Relaxed structures from a DFT study of these cases:
- diethyl disulfide adsorbed on bare Ru(0001)
- the reaction Et2S2 → C2H5S* + C2H5S* (Et2S2 = diethyl disulfide) on bare Ru(0001)

They can include metastable forms and reference structures, such as a clean host or a free molecule. Learned potentials proposed many of the starting structures, and made any amorphous part.

A slab (C4H10Ru64S2), relaxed in r2SCAN+rVV10 with the first 32 atoms held:
80
Lattice="10.788 0 0 -5.394 9.3427 0 0 0 27.5" pbc="T T F"
Ru 0 1.557 6
Ru 2.697 1.557 6
Ru 5.394 1.557 6
Ru 8.091 1.557 6
Ru -1.348 3.893 6
Ru 1.348 3.893 6
Ru 4.045 3.893 6
Ru 6.743 3.893 6
Ru -2.697 6.228 6
Ru 0 6.228 6
Ru 2.697 6.228 6
Ru 5.394 6.228 6
Ru -4.045 8.564 6
Ru -1.348 8.564 6
Ru 1.348 8.564 6
Ru 4.045 8.564 6
Ru 1.348 0.779 8.126
Ru 4.045 0.779 8.126
Ru 6.743 0.779 8.126
Ru 9.44 0.779 8.126
Ru 0 3.114 8.126
Ru 2.697 3.114 8.126
Ru 5.394 3.114 8.126
Ru 8.091 3.114 8.126
Ru -1.348 5.45 8.126
Ru 1.348 5.45 8.126
Ru 4.045 5.45 8.126
Ru 6.743 5.45 8.126
Ru -2.697 7.786 8.126
Ru 0 7.786 8.126
Ru 2.697 7.786 8.126
Ru 5.394 7.786 8.126
Ru 2.697 1.545 10.24
Ru 1.34 3.883 10.246
Ru 4.048 3.891 10.247
Ru 6.736 3.897 10.249
Ru -0.017 6.236 10.248
Ru 2.701 6.241 10.244
Ru 5.403 6.24 10.236
Ru -1.355 8.564 10.244
Ru 1.347 8.554 10.249
Ru 4.051 8.561 10.242
Ru -0.003 1.562 10.258
Ru 5.384 1.56 10.259
Ru 8.092 1.558 10.253
Ru -1.35 3.895 10.259
Ru -2.698 6.226 10.257
Ru -4.051 8.567 10.259
Ru 1.338 0.766 12.296
Ru 4.028 0.782 12.293
Ru 6.731 0.806 12.305
Ru 9.459 0.79 12.295
Ru -0.046 3.089 12.305
Ru 2.706 3.085 12.34
Ru 5.42 3.114 12.301
Ru 8.09 3.133 12.299
Ru -1.379 5.442 12.301
Ru 1.325 5.423 12.313
Ru 4.056 5.447 12.331
Ru 6.747 5.451 12.301
Ru -2.708 7.787 12.299
Ru 5.398 7.794 12.296
Ru -0.001 7.803 12.363
Ru 2.676 7.838 12.366
S 2.719 4.646 14.02
S 1.335 7.9 14.3
H 6.769 1.061 14.466
C 6.646 0.197 15.156
H 4.499 0.376 15.223
H 5.153 5.083 15.637
H 4.754 3.364 15.662
H 7.524 0.216 15.806
C 3.045 4.669 15.826
C 5.344 0.323 15.917
C 4.498 4.336 16.089
H 2.77 5.675 16.148
H 2.353 3.944 16.259
H 5.347 1.227 16.53
H -0.205 8.804 16.569
H 4.683 4.306 17.165

A slab (C4H10Ru64S2), relaxed in r2SCAN+rVV10 with the first 32 atoms held:
80
Lattice="10.788 0 0 -5.394 9.3427 0 0 0 27.5" pbc="T T F"
Ru 0 1.557 6
Ru 2.697 1.557 6
Ru 5.394 1.557 6
Ru 8.091 1.557 6
Ru -1.348 3.893 6
Ru 1.348 3.893 6
Ru 4.045 3.893 6
Ru 6.743 3.893 6
Ru -2.697 6.228 6
Ru 0 6.228 6
Ru 2.697 6.228 6
Ru 5.394 6.228 6
Ru -4.045 8.564 6
Ru -1.348 8.564 6
Ru 1.348 8.564 6
Ru 4.045 8.564 6
Ru 1.348 0.779 8.126
Ru 4.045 0.779 8.126
Ru 6.743 0.779 8.126
Ru 9.44 0.779 8.126
Ru 0 3.114 8.126
Ru 2.697 3.114 8.126
Ru 5.394 3.114 8.126
Ru 8.091 3.114 8.126
Ru -1.348 5.45 8.126
Ru 1.348 5.45 8.126
Ru 4.045 5.45 8.126
Ru 6.743 5.45 8.126
Ru -2.697 7.786 8.126
Ru 0 7.786 8.126
Ru 2.697 7.786 8.126
Ru 5.394 7.786 8.126
Ru 0.009 1.555 10.234
Ru 8.079 1.554 10.25
Ru -1.35 3.901 10.246
Ru 1.358 3.9 10.238
Ru -2.694 6.226 10.243
Ru -0.001 6.231 10.238
Ru -4.045 8.58 10.239
Ru -1.342 8.572 10.243
Ru 2.669 1.543 10.283
Ru 5.392 1.563 10.256
Ru 4.046 3.894 10.257
Ru 6.734 3.891 10.258
Ru 2.694 6.233 10.253
Ru 5.384 6.223 10.251
Ru 1.349 8.565 10.252
Ru 4.044 8.564 10.268
Ru 4.073 0.807 12.306
Ru 6.719 0.772 12.298
Ru 9.353 0.764 12.341
Ru 2.729 3.131 12.304
Ru 5.382 3.111 12.301
Ru 8.054 3.139 12.292
Ru -0.003 3.202 12.309
Ru 4.024 5.441 12.297
Ru 6.742 5.41 12.291
Ru -1.352 5.458 12.288
Ru 1.344 5.465 12.298
Ru -2.626 7.742 12.315
Ru 5.338 7.726 12.344
Ru 0.013 7.78 12.297
Ru 2.673 7.78 12.306
Ru 1.375 0.803 12.577
S -0.208 1.762 13.992
S -3.958 8.314 14.003
H -1.448 8.748 15.509
H 3.006 0.893 15.617
H -0.919 4.142 15.568
H 8.534 2.99 15.695
C -0.292 2.093 15.805
C -3.561 8.432 15.8
C -2.291 9.224 16.016
H 0.731 2.323 16.108
C -1.255 3.231 16.067
H -3.475 7.393 16.126
H -0.618 1.158 16.266
H -4.435 8.881 16.274
H -1.321 3.418 17.142
H -2.068 9.286 17.084

A slab (C4H10Ru64S2), relaxed in r2SCAN+rVV10 with the first 32 atoms held:
80
Lattice="10.788 0 0 -5.394 9.3427 0 0 0 27.5" pbc="T T F"
Ru 0 1.557 6
Ru 2.697 1.557 6
Ru 5.394 1.557 6
Ru 8.091 1.557 6
Ru -1.348 3.893 6
Ru 1.348 3.893 6
Ru 4.045 3.893 6
Ru 6.743 3.893 6
Ru -2.697 6.228 6
Ru 0 6.228 6
Ru 2.697 6.228 6
Ru 5.394 6.228 6
Ru -4.045 8.564 6
Ru -1.348 8.564 6
Ru 1.348 8.564 6
Ru 4.045 8.564 6
Ru 1.348 0.779 8.126
Ru 4.045 0.779 8.126
Ru 6.743 0.779 8.126
Ru 9.44 0.779 8.126
Ru 0 3.114 8.126
Ru 2.697 3.114 8.126
Ru 5.394 3.114 8.126
Ru 8.091 3.114 8.126
Ru -1.348 5.45 8.126
Ru 1.348 5.45 8.126
Ru 4.045 5.45 8.126
Ru 6.743 5.45 8.126
Ru -2.697 7.786 8.126
Ru 0 7.786 8.126
Ru 2.697 7.786 8.126
Ru 5.394 7.786 8.126
Ru 5.382 1.565 10.241
Ru 8.087 1.573 10.24
Ru -1.362 3.892 10.233
Ru 1.357 3.89 10.247
Ru -2.71 6.235 10.241
Ru -0.005 6.235 10.249
Ru -1.352 8.566 10.238
Ru 1.34 8.562 10.243
Ru -0.004 1.555 10.264
Ru 2.691 1.558 10.252
Ru 4.044 3.898 10.256
Ru 6.766 3.88 10.283
Ru 2.701 6.228 10.258
Ru 5.389 6.229 10.257
Ru -4.048 8.568 10.253
Ru 4.051 8.558 10.252
Ru 6.668 0.738 12.309
Ru 9.486 0.719 12.346
Ru 1.363 0.774 12.304
Ru 4.027 0.774 12.297
Ru 0.078 3.1 12.335
Ru 2.71 3.108 12.298
Ru 5.361 3.141 12.305
Ru 4.05 5.446 12.301
Ru -1.353 5.545 12.319
Ru 1.379 5.474 12.291
Ru 6.702 5.467 12.305
Ru 2.69 7.747 12.29
Ru -2.702 7.806 12.297
Ru -0.002 7.795 12.289
Ru 5.41 7.776 12.297
Ru 8.058 3.13 12.578
S 7.984 1.299 14.015
S -1.137 4.084 13.984
H 5.434 1.813 15.424
H 6.454 3.228 15.678
C 7.504 1.341 15.799
C -0.999 4.097 15.827
H -0.19 2.089 15.936
H 1.023 3.36 15.873
H 7.334 0.293 16.049
C 6.276 2.2 16.002
H -0.735 5.126 16.075
H -2.002 3.891 16.204
H 8.376 1.698 16.348
C 0.045 3.099 16.28
H 6 2.207 17.06
H 0.108 3.095 17.371

A slab (C4H10Ru64S2), relaxed in r2SCAN+rVV10 with the first 32 atoms held:
80
Lattice="10.788 0 0 -5.394 9.3427 0 0 0 27.5" pbc="T T F"
Ru 0 1.557 6
Ru 2.697 1.557 6
Ru 5.394 1.557 6
Ru 8.091 1.557 6
Ru -1.348 3.893 6
Ru 1.348 3.893 6
Ru 4.045 3.893 6
Ru 6.743 3.893 6
Ru -2.697 6.228 6
Ru 0 6.228 6
Ru 2.697 6.228 6
Ru 5.394 6.228 6
Ru -4.045 8.564 6
Ru -1.348 8.564 6
Ru 1.348 8.564 6
Ru 4.045 8.564 6
Ru 1.348 0.779 8.126
Ru 4.045 0.779 8.126
Ru 6.743 0.779 8.126
Ru 9.44 0.779 8.126
Ru 0 3.114 8.126
Ru 2.697 3.114 8.126
Ru 5.394 3.114 8.126
Ru 8.091 3.114 8.126
Ru -1.348 5.45 8.126
Ru 1.348 5.45 8.126
Ru 4.045 5.45 8.126
Ru 6.743 5.45 8.126
Ru -2.697 7.786 8.126
Ru 0 7.786 8.126
Ru 2.697 7.786 8.126
Ru 5.394 7.786 8.126
Ru 0.007 1.554 10.249
Ru -1.357 3.895 10.239
Ru 1.355 3.898 10.249
Ru 6.727 3.904 10.234
Ru -2.703 6.222 10.249
Ru -0.008 6.232 10.247
Ru 4.043 8.549 10.245
Ru -1.349 8.569 10.245
Ru 1.355 8.574 10.239
Ru 2.692 1.561 10.258
Ru 5.397 1.558 10.251
Ru 8.082 1.557 10.252
Ru 4.043 3.888 10.256
Ru 2.691 6.234 10.258
Ru 5.395 6.23 10.258
Ru -4.052 8.568 10.265
Ru 1.383 0.764 12.307
Ru 4.038 0.801 12.299
Ru 6.704 0.766 12.299
Ru 9.43 0.756 12.342
Ru 0.011 3.114 12.333
Ru 2.714 3.107 12.299
Ru 5.38 3.113 12.302
Ru 8.072 3.113 12.329
Ru 1.379 5.447 12.299
Ru -1.338 5.488 12.349
Ru 4.052 5.452 12.302
Ru 6.716 5.453 12.298
Ru -2.739 7.808 12.296
Ru 0.002 7.782 12.348
Ru 2.703 7.78 12.292
Ru 5.389 7.77 12.3
S 9.422 2.336 14.027
S -0.77 6.708 14.284
H 1.231 5.294 14.567
H 1.977 7.632 15.098
C 0.637 5.953 15.229
H 7.233 3.407 15.734
H -2.211 4.545 15.797
C 9.166 2.463 15.85
C 1.506 7.012 15.868
H 0.165 5.298 15.968
H 8.786 1.485 16.15
C 8.212 3.59 16.18
H -0.625 2.603 16.271
H 2.296 6.543 16.458
H 0.919 7.663 16.519
H 8.096 3.669 17.264

A slab (C4H10Ru64S2), relaxed in r2SCAN+rVV10 with the first 32 atoms held:
80
Lattice="10.788 0 0 -5.394 9.3427 0 0 0 27.5" pbc="T T F"
Ru 0 1.557 6
Ru 2.697 1.557 6
Ru 5.394 1.557 6
Ru 8.091 1.557 6
Ru -1.348 3.893 6
Ru 1.348 3.893 6
Ru 4.045 3.893 6
Ru 6.743 3.893 6
Ru -2.697 6.228 6
Ru 0 6.228 6
Ru 2.697 6.228 6
Ru 5.394 6.228 6
Ru -4.045 8.564 6
Ru -1.348 8.564 6
Ru 1.348 8.564 6
Ru 4.045 8.564 6
Ru 1.348 0.779 8.126
Ru 4.045 0.779 8.126
Ru 6.743 0.779 8.126
Ru 9.44 0.779 8.126
Ru 0 3.114 8.126
Ru 2.697 3.114 8.126
Ru 5.394 3.114 8.126
Ru 8.091 3.114 8.126
Ru -1.348 5.45 8.126
Ru 1.348 5.45 8.126
Ru 4.045 5.45 8.126
Ru 6.743 5.45 8.126
Ru -2.697 7.786 8.126
Ru 0 7.786 8.126
Ru 2.697 7.786 8.126
Ru 5.394 7.786 8.126
Ru -2.691 6.229 10.248
Ru 2.698 6.222 10.246
Ru 5.39 6.23 10.229
Ru -1.36 8.575 10.237
Ru 1.341 8.573 10.245
Ru 4.057 8.577 10.25
Ru 5.391 1.549 10.257
Ru -0.006 1.562 10.259
Ru 2.697 1.562 10.26
Ru 8.09 1.555 10.259
Ru -1.344 3.895 10.251
Ru 1.348 3.882 10.252
Ru 4.037 3.892 10.251
Ru 6.744 3.894 10.25
Ru -0.005 6.226 10.253
Ru -4.052 8.564 10.261
Ru 1.353 0.788 12.304
Ru 4.03 0.791 12.298
Ru 6.746 0.826 12.307
Ru 9.44 0.803 12.304
Ru -0.012 3.103 12.306
Ru 2.698 3.098 12.302
Ru 5.389 3.07 12.295
Ru 8.093 3.111 12.3
Ru -1.381 5.431 12.302
Ru 1.337 5.423 12.347
Ru 4.032 5.413 12.331
Ru 6.796 5.426 12.343
Ru -2.667 7.809 12.289
Ru -0.016 7.791 12.333
Ru 2.667 7.826 12.319
Ru 5.394 7.842 12.347
S 5.409 6.193 13.982
S 1.337 7.057 14.044
H 5.645 0.117 15.414
H 7.41 0.217 15.453
H 6.424 3.893 15.536
H 4.657 3.824 15.551
C 5.47 5.81 15.783
C 1.23 7.579 15.809
C 1.146 9.085 15.915
C 5.527 4.313 15.996
H 4.572 6.265 16.206
H 6.351 6.33 16.162
H 0.347 7.076 16.206
H 2.122 7.173 16.288
H 6.501 0.037 16.968
H 5.545 4.089 17.066

A slab (C4H10Ru64S2), relaxed in r2SCAN+rVV10 with the first 32 atoms held:
80
Lattice="10.788 0 0 -5.394 9.3427 0 0 0 27.5" pbc="T T F"
Ru 0 1.557 6
Ru 2.697 1.557 6
Ru 5.394 1.557 6
Ru 8.091 1.557 6
Ru -1.348 3.893 6
Ru 1.348 3.893 6
Ru 4.045 3.893 6
Ru 6.743 3.893 6
Ru -2.697 6.228 6
Ru 0 6.228 6
Ru 2.697 6.228 6
Ru 5.394 6.228 6
Ru -4.045 8.564 6
Ru -1.348 8.564 6
Ru 1.348 8.564 6
Ru 4.045 8.564 6
Ru 1.348 0.779 8.126
Ru 4.045 0.779 8.126
Ru 6.743 0.779 8.126
Ru 9.44 0.779 8.126
Ru 0 3.114 8.126
Ru 2.697 3.114 8.126
Ru 5.394 3.114 8.126
Ru 8.091 3.114 8.126
Ru -1.348 5.45 8.126
Ru 1.348 5.45 8.126
Ru 4.045 5.45 8.126
Ru 6.743 5.45 8.126
Ru -2.697 7.786 8.126
Ru 0 7.786 8.126
Ru 2.697 7.786 8.126
Ru 5.394 7.786 8.126
Ru -0.004 1.558 10.254
Ru 2.694 1.56 10.252
Ru 5.392 1.559 10.256
Ru 8.089 1.558 10.251
Ru -1.351 3.895 10.251
Ru 1.346 3.897 10.252
Ru 4.042 3.893 10.252
Ru 6.739 3.896 10.251
Ru -2.7 6.229 10.257
Ru 0 6.229 10.254
Ru 2.694 6.229 10.264
Ru 5.392 6.232 10.254
Ru -4.05 8.564 10.256
Ru -1.351 8.564 10.255
Ru 1.345 8.566 10.253
Ru 4.045 8.565 10.256
Ru 1.343 0.78 12.303
Ru 4.042 0.787 12.301
Ru 6.735 0.801 12.297
Ru 9.442 0.788 12.301
Ru -0.004 3.12 12.305
Ru 2.687 3.109 12.3
Ru 5.394 3.098 12.297
Ru 8.085 3.112 12.304
Ru 1.332 5.436 12.302
Ru 4.042 5.445 12.317
Ru -1.348 5.45 12.304
Ru 6.751 5.456 12.308
Ru -2.706 7.786 12.303
Ru -0.018 7.787 12.308
Ru 2.689 7.796 12.318
Ru 5.401 7.801 12.303
H 4.119 5.591 14.463
H 2.546 7.623 14.467
H 6.524 5.077 14.901
H 0.124 8.131 14.852
H 4.259 4.003 15.257
H 2.38 9.184 15.304
C 4.433 5.074 15.403
C 2.202 8.109 15.413
C 5.872 5.392 15.731
C 0.753 7.783 15.687
H 0.606 6.708 15.794
H 6.012 6.462 15.883
H 6.193 4.859 16.627
H 0.407 8.284 16.593
S 3.219 5.559 16.666
S 3.372 7.585 16.7

A slab (C4H10Ru64S2), relaxed in r2SCAN+rVV10 with the first 32 atoms held:
80
Lattice="10.788 0 0 -5.394 9.3427 0 0 0 27.5" pbc="T T F"
Ru 0 1.557 6
Ru 2.697 1.557 6
Ru 5.394 1.557 6
Ru 8.091 1.557 6
Ru -1.348 3.893 6
Ru 1.348 3.893 6
Ru 4.045 3.893 6
Ru 6.743 3.893 6
Ru -2.697 6.228 6
Ru 0 6.228 6
Ru 2.697 6.228 6
Ru 5.394 6.228 6
Ru -4.045 8.564 6
Ru -1.348 8.564 6
Ru 1.348 8.564 6
Ru 4.045 8.564 6
Ru 1.348 0.779 8.126
Ru 4.045 0.779 8.126
Ru 6.743 0.779 8.126
Ru 9.44 0.779 8.126
Ru 0 3.114 8.126
Ru 2.697 3.114 8.126
Ru 5.394 3.114 8.126
Ru 8.091 3.114 8.126
Ru -1.348 5.45 8.126
Ru 1.348 5.45 8.126
Ru 4.045 5.45 8.126
Ru 6.743 5.45 8.126
Ru -2.697 7.786 8.126
Ru 0 7.786 8.126
Ru 2.697 7.786 8.126
Ru 5.394 7.786 8.126
Ru -0.002 1.559 10.256
Ru 2.695 1.558 10.251
Ru 5.39 1.559 10.254
Ru 8.089 1.559 10.253
Ru -1.351 3.893 10.252
Ru 1.346 3.895 10.251
Ru 4.043 3.895 10.252
Ru 6.74 3.897 10.253
Ru -2.7 6.23 10.264
Ru -0.001 6.232 10.255
Ru 2.694 6.229 10.256
Ru 5.393 6.229 10.255
Ru -4.049 8.565 10.253
Ru -1.349 8.565 10.255
Ru 1.344 8.564 10.255
Ru 4.043 8.565 10.255
Ru 1.341 0.8 12.297
Ru 4.049 0.787 12.3
Ru 6.738 0.779 12.304
Ru 9.436 0.785 12.302
Ru 0.001 3.098 12.298
Ru 2.691 3.112 12.303
Ru 5.391 3.12 12.304
Ru 8.082 3.11 12.3
Ru -1.353 5.445 12.316
Ru 4.046 5.449 12.303
Ru 6.729 5.436 12.302
Ru 1.357 5.454 12.309
Ru -2.703 7.796 12.316
Ru 0.007 7.802 12.302
Ru 2.69 7.788 12.303
Ru 5.379 7.788 12.308
H -1.262 5.568 14.474
H -2.776 7.685 14.475
H 1.171 5.114 14.862
H 5.58 8.132 14.871
H -1.056 4.027 15.333
H -2.984 9.227 15.334
C -0.904 5.107 15.426
C -3.132 8.146 15.428
C 0.537 5.471 15.689
C 6.217 7.778 15.697
H 0.662 6.552 15.765
H 6.095 6.697 15.776
H 0.898 5.003 16.607
H 5.859 8.246 16.616
S -2.087 5.616 16.708
S -1.941 7.642 16.705

A slab (C4H10Ru64S2), relaxed in r2SCAN+rVV10 with the first 32 atoms held:
80
Lattice="10.788 0 0 -5.394 9.3427 0 0 0 27.5" pbc="T T F"
Ru 0 1.557 6
Ru 2.697 1.557 6
Ru 5.394 1.557 6
Ru 8.091 1.557 6
Ru -1.348 3.893 6
Ru 1.348 3.893 6
Ru 4.045 3.893 6
Ru 6.743 3.893 6
Ru -2.697 6.228 6
Ru 0 6.228 6
Ru 2.697 6.228 6
Ru 5.394 6.228 6
Ru -4.045 8.564 6
Ru -1.348 8.564 6
Ru 1.348 8.564 6
Ru 4.045 8.564 6
Ru 1.348 0.779 8.126
Ru 4.045 0.779 8.126
Ru 6.743 0.779 8.126
Ru 9.44 0.779 8.126
Ru 0 3.114 8.126
Ru 2.697 3.114 8.126
Ru 5.394 3.114 8.126
Ru 8.091 3.114 8.126
Ru -1.348 5.45 8.126
Ru 1.348 5.45 8.126
Ru 4.045 5.45 8.126
Ru 6.743 5.45 8.126
Ru -2.697 7.786 8.126
Ru 0 7.786 8.126
Ru 2.697 7.786 8.126
Ru 5.394 7.786 8.126
Ru 2.692 1.559 10.23
Ru 5.4 1.558 10.25
Ru -1.355 3.901 10.245
Ru 6.731 3.905 10.233
Ru -1.346 8.564 10.249
Ru 0.004 1.549 10.255
Ru 8.087 1.554 10.252
Ru 1.356 3.905 10.251
Ru 4.038 3.893 10.257
Ru -2.7 6.221 10.256
Ru 0 6.228 10.258
Ru 2.69 6.233 10.258
Ru 5.394 6.235 10.259
Ru -4.055 8.566 10.253
Ru 1.353 8.566 10.25
Ru 4.046 8.552 10.252
Ru 1.338 0.741 12.34
Ru 4.107 0.753 12.341
Ru 6.714 0.761 12.301
Ru 9.416 0.753 12.35
Ru 5.426 3.138 12.287
Ru 8.08 3.112 12.321
Ru -0.03 3.163 12.33
Ru 2.698 3.175 12.347
Ru -1.345 5.498 12.305
Ru 1.353 5.472 12.305
Ru 4.049 5.457 12.303
Ru 6.728 5.463 12.296
Ru -2.702 7.741 12.293
Ru 0 7.784 12.301
Ru 2.685 7.774 12.305
Ru 5.396 7.77 12.304
S 2.741 1.546 13.972
S 9.407 2.376 14.056
H -2.374 4.912 15.239
H -0.684 4.72 15.718
C 2.861 1.475 15.806
C 8.95 2.893 15.771
H 7.925 2.543 15.9
C -1.704 4.39 15.927
H 3.155 0.449 16.031
H 0.759 1.165 16.116
H 3.675 2.155 16.065
H 1.248 2.868 16.116
C 1.539 1.863 16.428
H -1.18 2.34 16.442
H -1.962 4.68 16.949
H 1.613 1.841 17.518

A slab (C4H10Ru64S2), relaxed in r2SCAN+rVV10 with the first 32 atoms held:
80
Lattice="10.788 0 0 -5.394 9.3427 0 0 0 27.5" pbc="T T F"
Ru 0 1.557 6
Ru 2.697 1.557 6
Ru 5.394 1.557 6
Ru 8.091 1.557 6
Ru -1.348 3.893 6
Ru 1.348 3.893 6
Ru 4.045 3.893 6
Ru 6.743 3.893 6
Ru -2.697 6.228 6
Ru 0 6.228 6
Ru 2.697 6.228 6
Ru 5.394 6.228 6
Ru -4.045 8.564 6
Ru -1.348 8.564 6
Ru 1.348 8.564 6
Ru 4.045 8.564 6
Ru 1.348 0.779 8.126
Ru 4.045 0.779 8.126
Ru 6.743 0.779 8.126
Ru 9.44 0.779 8.126
Ru 0 3.114 8.126
Ru 2.697 3.114 8.126
Ru 5.394 3.114 8.126
Ru 8.091 3.114 8.126
Ru -1.348 5.45 8.126
Ru 1.348 5.45 8.126
Ru 4.045 5.45 8.126
Ru 6.743 5.45 8.126
Ru -2.697 7.786 8.126
Ru 0 7.786 8.126
Ru 2.697 7.786 8.126
Ru 5.394 7.786 8.126
Ru -1.349 3.895 10.23
Ru 1.353 3.879 10.243
Ru 6.736 3.892 10.246
Ru 2.704 6.232 10.246
Ru -1.365 8.571 10.249
Ru 4.055 8.566 10.236
Ru 0 1.563 10.256
Ru 2.7 1.56 10.258
Ru 5.391 1.552 10.251
Ru 8.084 1.553 10.254
Ru 4.04 3.894 10.259
Ru -2.696 6.235 10.256
Ru -0.013 6.228 10.254
Ru 5.386 6.235 10.258
Ru -4.045 8.56 10.259
Ru 1.343 8.57 10.252
Ru 9.44 0.742 12.29
Ru 1.346 0.772 12.303
Ru 4.037 0.794 12.304
Ru 6.73 0.814 12.303
Ru 0.046 3.084 12.342
Ru 2.703 3.101 12.303
Ru 5.389 3.116 12.301
Ru 8.035 3.076 12.342
Ru 4.079 5.422 12.306
Ru -1.378 5.48 12.343
Ru 1.391 5.453 12.322
Ru 6.699 5.476 12.294
Ru -2.719 7.796 12.304
Ru -0.022 7.812 12.345
Ru 2.703 7.799 12.335
Ru 5.407 7.79 12.297
S -1.366 3.844 13.981
S 1.376 7.009 14.034
H -0.649 1.452 15.547
H 8.374 1.555 15.522
H 3.924 6.847 15.536
H 3.129 5.275 15.649
C -1.427 3.452 15.781
C 1.79 6.962 15.826
C 9.277 1.956 15.99
C 3.13 6.293 16.042
H 1.779 8.004 16.149
H -0.517 3.886 16.201
H -2.299 3.986 16.163
H 0.966 6.43 16.303
H 9.251 1.73 17.059
H 3.355 6.254 17.111
